Relaxed structures: F-43m InP(100) on P63/mmc CuAlO2(10-10)

4 cells of InP(100) on 2 of CuAlO2(10-10), with [010] along [1-210]; the film is strained by −3.7% and −4.0% in the plane and +4.4% along its normal. The learned potential PET-MAD placed the film on the substrate, for up to three pairs of terminations. DFT then relaxed up to 6 Å on each side of the interface, with the rest of the substrate held and the rest of the film rigid, and the same atoms of each slab alone.

The interface (32 Al, 32 Cu, 32 In, 64 O and 32 P atoms), relaxed in r2SCAN+rVV10:
192
Lattice="5.667 0 0 0 11.297 0 0 0 60.48" pbc="T T F"
O 0 0.961 7.629
O 2.833 0.961 7.629
Cu 0 2.819 7.6
Cu 2.834 2.819 7.6
O 2.831 4.678 7.63
O 5.665 4.678 7.63
Al 1.416 0.203 8.447
Al 4.25 0.203 8.447
Al 1.415 5.437 8.447
Al 4.249 5.437 8.447
O 2.831 6.596 9.157
O 5.665 6.596 9.157
O 2.833 10.343 9.159
O 5.666 10.343 9.159
Cu 2.831 8.469 9.257
Cu 5.665 8.469 9.257
O 1.417 0.965 10.135
O 4.251 0.965 10.135
Cu 1.416 2.822 10.133
Cu 4.249 2.822 10.133
O 1.416 4.679 10.135
O 4.249 4.679 10.135
Al 2.833 5.67 10.893
Al 5.666 5.67 10.893
Al 0 11.273 10.894
Al 2.833 11.273 10.894
O 1.416 6.624 11.706
O 4.25 6.624 11.706
Cu 1.418 8.472 11.698
Cu 4.251 8.472 11.698
O 1.417 10.319 11.707
O 4.251 10.319 11.707
O 0 0.956 12.539
O 2.834 0.956 12.539
Cu 0.001 2.824 12.536
Cu 2.834 2.824 12.536
O 2.833 4.691 12.538
O 5.666 4.691 12.538
Al 1.417 0 13.356
Al 4.25 0 13.356
Al 1.417 5.649 13.356
Al 4.25 5.649 13.356
O 0 6.611 14.174
O 2.834 6.611 14.174
Cu 0 8.473 14.174
Cu 2.834 8.473 14.174
O 0 10.334 14.174
O 2.834 10.334 14.174
O 1.417 0.963 14.992
O 4.25 0.963 14.992
Cu 1.417 2.824 14.992
Cu 4.25 2.824 14.992
O 1.417 4.686 14.992
O 4.25 4.686 14.992
Al 0 0 15.81
Al 2.834 0 15.81
Al 0 5.649 15.81
Al 2.834 5.649 15.81
O 1.417 6.611 16.628
O 4.25 6.611 16.628
Cu 1.417 8.473 16.628
Cu 4.25 8.473 16.628
O 1.417 10.334 16.628
O 4.25 10.334 16.628
O 0 0.963 17.445
O 2.834 0.963 17.445
Cu 0 2.824 17.445
Cu 2.834 2.824 17.445
O 0 4.686 17.445
O 2.834 4.686 17.445
Al 1.417 0 18.264
Al 4.25 0 18.264
Al 1.417 5.649 18.264
Al 4.25 5.649 18.264
O 0 6.611 19.081
O 2.834 6.611 19.081
Cu 0 8.473 19.081
Cu 2.834 8.473 19.081
O 0 10.334 19.081
O 2.834 10.334 19.081
O 1.417 0.963 19.899
O 4.25 0.963 19.899
Cu 1.417 2.824 19.899
Cu 4.25 2.824 19.899
O 1.417 4.686 19.899
O 4.25 4.686 19.899
Al 0 0 20.717
Al 2.834 0 20.717
Al 0 5.649 20.717
Al 2.834 5.649 20.717
O 1.416 6.611 21.529
O 4.25 6.614 21.533
Cu 1.415 8.475 21.544
Cu 4.251 8.473 21.534
O 1.416 10.341 21.544
O 4.251 10.334 21.55
O 2.848 0.971 22.355
O 5.652 0.97 22.355
Cu 2.846 2.83 22.359
Cu 5.654 2.829 22.36
O 2.84 4.686 22.358
O 5.659 4.684 22.357
Al 1.415 0.039 23.168
Al 4.252 0.019 23.191
Al 1.415 5.638 23.168
Al 4.249 5.646 23.179
Cu 2.86 8.494 23.933
Cu 5.634 8.488 23.944
O 0.008 6.632 23.953
O 2.822 6.639 23.952
O 0.014 10.347 24.011
O 2.818 10.351 24.002
Cu 1.417 2.859 24.711
O 1.415 1.018 24.753
Cu 4.247 2.852 24.807
O 1.417 4.7 24.812
O 4.255 0.994 24.925
O 4.244 4.704 24.893
Al 2.835 5.821 25.62
Al 5.662 5.794 25.618
Al 2.822 11.251 25.631
Al 0.007 11.223 25.651
Cu 4.231 8.48 26.343
O 4.256 6.643 26.377
O 4.23 10.366 26.43
O 1.412 6.375 26.557
O 1.43 10.932 26.725
Cu 3.953 9.674 28.442
In 1.469 0.634 28.727
In 1.115 6.654 28.659
P 2.916 2.547 29.189
P 5.2 4.919 29.294
P 2.761 8.218 29.515
P 5.332 10.716 29.753
In 1.246 3.757 30.83
In 4.085 6.507 30.966
In 4.027 1.139 31.056
In 1.254 9.386 31.205
P 5.542 2.448 32.546
P 2.596 5.163 32.5
P 5.42 7.948 32.574
P 2.678 10.912 32.579
In 1.221 0.965 34.083
In 4.054 3.789 34.083
In 1.221 6.613 34.083
In 4.054 9.438 34.083
P 2.638 2.377 35.619
P 5.471 5.201 35.619
P 2.638 8.025 35.619
P 5.471 10.85 35.619
In 4.054 0.965 37.155
In 1.221 3.789 37.155
In 4.054 6.613 37.155
In 1.221 9.438 37.155
P 5.471 2.377 38.691
P 2.638 5.201 38.691
P 5.471 8.025 38.691
P 2.638 10.85 38.691
In 1.221 0.965 40.227
In 4.054 3.789 40.227
In 1.221 6.613 40.227
In 4.054 9.438 40.227
P 2.638 2.377 41.763
P 5.471 5.201 41.763
P 2.638 8.025 41.763
P 5.471 10.85 41.763
In 4.054 0.965 43.299
In 1.221 3.789 43.299
In 4.054 6.613 43.299
In 1.221 9.438 43.299
P 5.471 2.377 44.834
P 2.638 5.201 44.834
P 5.471 8.025 44.834
P 2.638 10.85 44.834
In 1.221 0.965 46.37
In 4.054 3.789 46.37
In 1.221 6.613 46.37
In 4.054 9.438 46.37
P 2.651 2.434 47.904
P 5.461 5.139 47.906
P 2.651 8.083 47.904
P 5.461 10.788 47.906
In 4.053 0.958 49.4
In 4.053 6.606 49.4
In 1.22 3.78 49.528
In 1.22 9.429 49.528
P 2.029 0.193 50.97
P 0.415 1.737 50.955
P 2.029 5.842 50.97
P 0.415 7.386 50.955
In 3.83 1.482 52.826
In 3.83 7.13 52.826

The strained slab of F-43m InP(100) alone (32 In and 32 P atoms), relaxed in r2SCAN+rVV10:
64
Lattice="5.667 0 0 0 11.297 0 0 0 38.4" pbc="T T F"
In 1.21 0.943 7.313
In 1.21 6.591 7.312
P 2.883 2.614 7.622
P 5.203 4.92 7.621
P 2.883 8.263 7.622
P 5.203 10.569 7.622
In 4.042 0.942 9.239
In 1.208 3.767 9.241
In 4.042 6.591 9.238
In 1.208 9.415 9.241
P 5.465 2.347 10.785
P 2.621 5.184 10.785
P 5.465 7.995 10.785
P 2.621 10.832 10.785
In 1.208 0.94 12.317
In 4.042 3.765 12.317
In 1.208 6.589 12.317
In 4.042 9.413 12.317
P 2.625 2.353 13.853
P 5.459 5.177 13.853
P 2.625 8.001 13.853
P 5.459 10.825 13.853
In 4.042 0.94 15.389
In 1.208 3.765 15.389
In 4.042 6.589 15.389
In 1.208 9.413 15.389
P 5.459 2.353 16.925
P 2.625 5.177 16.925
P 5.459 8.001 16.925
P 2.625 10.825 16.925
In 1.208 0.94 18.461
In 4.042 3.765 18.461
In 1.208 6.589 18.461
In 4.042 9.413 18.461
P 2.625 2.353 19.997
P 5.459 5.177 19.997
P 2.625 8.001 19.997
P 5.459 10.825 19.997
In 4.042 0.94 21.532
In 1.208 3.765 21.532
In 4.042 6.589 21.532
In 1.208 9.413 21.532
P 5.459 2.353 23.068
P 2.625 5.177 23.068
P 5.459 8.001 23.068
P 2.625 10.825 23.068
In 1.208 0.94 24.604
In 4.042 3.765 24.604
In 1.208 6.589 24.604
In 4.042 9.413 24.604
P 2.638 2.41 26.138
P 5.449 5.115 26.14
P 2.638 8.059 26.138
P 5.449 10.764 26.14
In 4.04 0.933 27.634
In 4.04 6.582 27.634
In 1.207 3.756 27.762
In 1.207 9.404 27.762
P 2.016 0.169 29.204
P 0.402 1.713 29.188
P 2.016 5.817 29.204
P 0.402 7.361 29.188
In 3.818 1.457 31.06
In 3.818 7.106 31.06

The interface (32 Al, 32 Cu, 32 In, 64 O and 32 P atoms), relaxed in r2SCAN+rVV10:
192
Lattice="5.667 0 0 0 11.297 0 0 0 60.48" pbc="T T F"
O 0 0.961 7.92
O 2.833 0.961 7.92
Cu 0 2.819 7.891
Cu 2.834 2.819 7.891
O 2.831 4.678 7.922
O 5.665 4.678 7.922
Al 1.416 0.203 8.739
Al 4.25 0.203 8.739
Al 1.415 5.437 8.738
Al 4.249 5.437 8.738
O 2.831 6.596 9.448
O 5.665 6.596 9.448
Cu 2.831 8.469 9.548
Cu 5.665 8.469 9.548
O 2.833 10.343 9.45
O 5.666 10.343 9.45
O 1.417 0.965 10.426
O 4.251 0.965 10.426
Cu 1.416 2.822 10.424
Cu 4.249 2.822 10.424
O 1.416 4.679 10.427
O 4.249 4.679 10.427
Al 2.833 5.67 11.184
Al 5.666 5.67 11.184
Al 0 11.273 11.185
Al 2.833 11.273 11.185
O 1.416 6.624 11.998
O 4.25 6.624 11.998
Cu 1.418 8.472 11.989
Cu 4.251 8.472 11.989
O 1.417 10.319 11.999
O 4.251 10.319 11.999
O 0 0.956 12.83
O 2.834 0.956 12.83
Cu 0.001 2.824 12.827
Cu 2.834 2.824 12.827
O 2.833 4.691 12.83
O 5.666 4.691 12.83
Al 1.417 0 13.647
Al 4.25 0 13.647
Al 1.417 5.649 13.647
Al 4.25 5.649 13.647
O 0 6.611 14.465
O 2.834 6.611 14.465
Cu 0 8.473 14.465
Cu 2.834 8.473 14.465
O 0 10.334 14.465
O 2.834 10.334 14.465
O 1.417 0.963 15.283
O 4.25 0.963 15.283
Cu 1.417 2.824 15.283
Cu 4.25 2.824 15.283
O 1.417 4.686 15.283
O 4.25 4.686 15.283
Al 0 0 16.101
Al 2.834 0 16.101
Al 0 5.649 16.101
Al 2.834 5.649 16.101
O 1.417 6.611 16.919
O 4.25 6.611 16.919
Cu 1.417 8.473 16.919
Cu 4.25 8.473 16.919
O 1.417 10.334 16.919
O 4.25 10.334 16.919
O 0 0.963 17.737
O 2.834 0.963 17.737
Cu 0 2.824 17.737
Cu 2.834 2.824 17.737
O 0 4.686 17.737
O 2.834 4.686 17.737
Al 1.417 0 18.555
Al 4.25 0 18.555
Al 1.417 5.649 18.555
Al 4.25 5.649 18.555
O 0 6.611 19.373
O 2.834 6.611 19.373
Cu 0 8.473 19.373
Cu 2.834 8.473 19.373
O 0 10.334 19.373
O 2.834 10.334 19.373
O 1.417 0.963 20.191
O 4.25 0.963 20.191
Cu 1.417 2.824 20.191
Cu 4.25 2.824 20.191
O 1.417 4.686 20.191
O 4.25 4.686 20.191
Al 0 0 21.009
Al 2.834 0 21.009
Al 0 5.649 21.009
Al 2.834 5.649 21.009
O 1.417 6.611 21.827
O 4.256 6.61 21.829
Cu 1.412 8.472 21.816
Cu 4.256 8.472 21.816
O 1.413 10.336 21.824
O 4.249 10.338 21.825
O 2.825 0.973 22.653
O 5.664 0.972 22.656
Cu 0 2.829 22.673
Cu 2.836 2.832 22.693
O 0.007 4.68 22.659
O 2.838 4.687 22.657
Al 1.407 0.018 23.453
Al 4.244 0.023 23.455
Al 1.422 5.637 23.476
Al 4.262 5.632 23.48
O 2.842 6.648 24.239
Cu 2.841 8.477 24.196
Cu 5.662 8.46 24.25
O 2.823 10.312 24.222
O 5.657 10.316 24.243
O 0.014 6.614 24.277
O 4.227 0.918 25.136
O 1.411 0.948 25.169
Cu 1.42 2.837 25.168
O 1.461 4.719 25.155
O 4.232 4.719 25.15
Cu 4.271 2.821 25.272
Al 2.852 5.843 25.899
Al 2.809 11.138 25.854
Al 5.664 11.165 25.89
Al 0.023 5.714 25.963
O 1.403 10.329 26.696
O 1.43 6.567 26.783
O 4.283 6.576 26.752
Cu 4.31 8.468 26.786
O 4.242 10.41 26.776
Cu 1.467 8.45 26.988
P 5.486 3.044 27.459
P 3.216 8.657 28.982
In 3.393 11.161 28.952
In 1.206 1.683 29.125
In 0.113 7.933 29.305
In 4.251 4.051 29.356
P 5.247 0.373 30.688
P 5.234 5.916 30.732
P 2.409 3.168 30.816
P 2.172 8.535 30.902
In 3.871 1.744 32.317
In 1.028 4.603 32.335
In 0.975 10.296 32.301
In 3.861 7.299 32.355
P 2.425 0.339 33.871
P 5.258 3.163 33.871
P 2.425 5.988 33.871
P 5.258 8.812 33.871
In 1.008 1.751 35.407
In 3.842 4.576 35.407
In 1.008 7.4 35.407
In 3.842 10.224 35.407
P 5.258 0.339 36.943
P 2.425 3.163 36.943
P 5.258 5.988 36.943
P 2.425 8.812 36.943
In 3.842 1.751 38.479
In 1.008 4.576 38.479
In 3.842 7.4 38.479
In 1.008 10.224 38.479
P 2.425 0.339 40.015
P 5.258 3.163 40.015
P 2.425 5.988 40.015
P 5.258 8.812 40.015
In 1.008 1.751 41.55
In 3.842 4.576 41.55
In 1.008 7.4 41.55
In 3.842 10.224 41.55
P 5.258 0.339 43.086
P 2.425 3.163 43.086
P 5.258 5.988 43.086
P 2.425 8.812 43.086
In 3.842 1.751 44.622
In 1.008 4.576 44.622
In 3.842 7.4 44.622
In 1.008 10.224 44.622
P 2.425 0.339 46.158
P 5.258 3.163 46.158
P 2.425 5.988 46.158
P 5.258 8.812 46.158
In 0.998 1.766 47.696
In 3.853 4.562 47.691
In 0.998 7.414 47.696
In 3.853 10.211 47.691
P 5.258 0.337 49.248
P 2.427 3.169 49.248
P 5.258 5.985 49.248
P 2.427 8.818 49.248
In 3.554 1.462 50.737
In 1.307 4.873 50.75
In 3.554 7.11 50.737
In 1.307 10.521 50.75
P 2.409 0.378 52.587
P 2.409 6.027 52.587

The strained slab of F-43m InP(100) alone (32 In and 32 P atoms), relaxed in r2SCAN+rVV10:
64
Lattice="5.667 0 0 0 11.297 0 0 0 38.4" pbc="T T F"
P 4.84 2.315 6.801
In 3.461 0.268 7.849
P 2.901 8.955 7.814
In 0.14 8.396 8.134
In 0.98 1.608 8.438
In 4.239 4.06 8.514
P 5.379 6.061 9.569
P 5.133 0.134 9.868
P 2.35 3.19 9.916
P 2.326 8.632 9.877
In 3.946 7.326 11.307
In 3.887 1.758 11.375
In 0.982 4.711 11.359
In 1.07 10.224 11.38
P 2.459 0.362 12.901
P 5.292 3.186 12.901
P 2.459 6.01 12.901
P 5.292 8.835 12.901
In 1.042 1.774 14.437
In 3.876 4.598 14.437
In 1.042 7.423 14.437
In 3.876 10.247 14.437
P 5.292 0.362 15.973
P 2.459 3.186 15.973
P 5.292 6.01 15.973
P 2.459 8.835 15.973
In 3.876 1.774 17.509
In 1.042 4.598 17.509
In 3.876 7.423 17.509
In 1.042 10.247 17.509
P 2.459 0.362 19.044
P 5.292 3.186 19.044
P 2.459 6.01 19.044
P 5.292 8.835 19.044
In 1.042 1.774 20.58
In 3.876 4.598 20.58
In 1.042 7.423 20.58
In 3.876 10.247 20.58
P 5.292 0.362 22.116
P 2.459 3.186 22.116
P 5.292 6.01 22.116
P 2.459 8.835 22.116
In 3.876 1.774 23.652
In 1.042 4.598 23.652
In 3.876 7.423 23.652
In 1.042 10.247 23.652
P 2.459 0.362 25.188
P 5.292 3.186 25.188
P 2.459 6.01 25.188
P 5.292 8.835 25.188
In 1.032 1.789 26.726
In 3.887 4.585 26.721
In 1.032 7.437 26.726
In 3.887 10.234 26.721
P 5.292 0.36 28.278
P 2.461 3.192 28.278
P 5.292 6.008 28.278
P 2.461 8.841 28.278
In 3.588 1.485 29.767
In 1.341 4.896 29.78
In 3.588 7.133 29.767
In 1.341 10.544 29.78
P 2.443 0.401 31.617
P 2.443 6.049 31.617
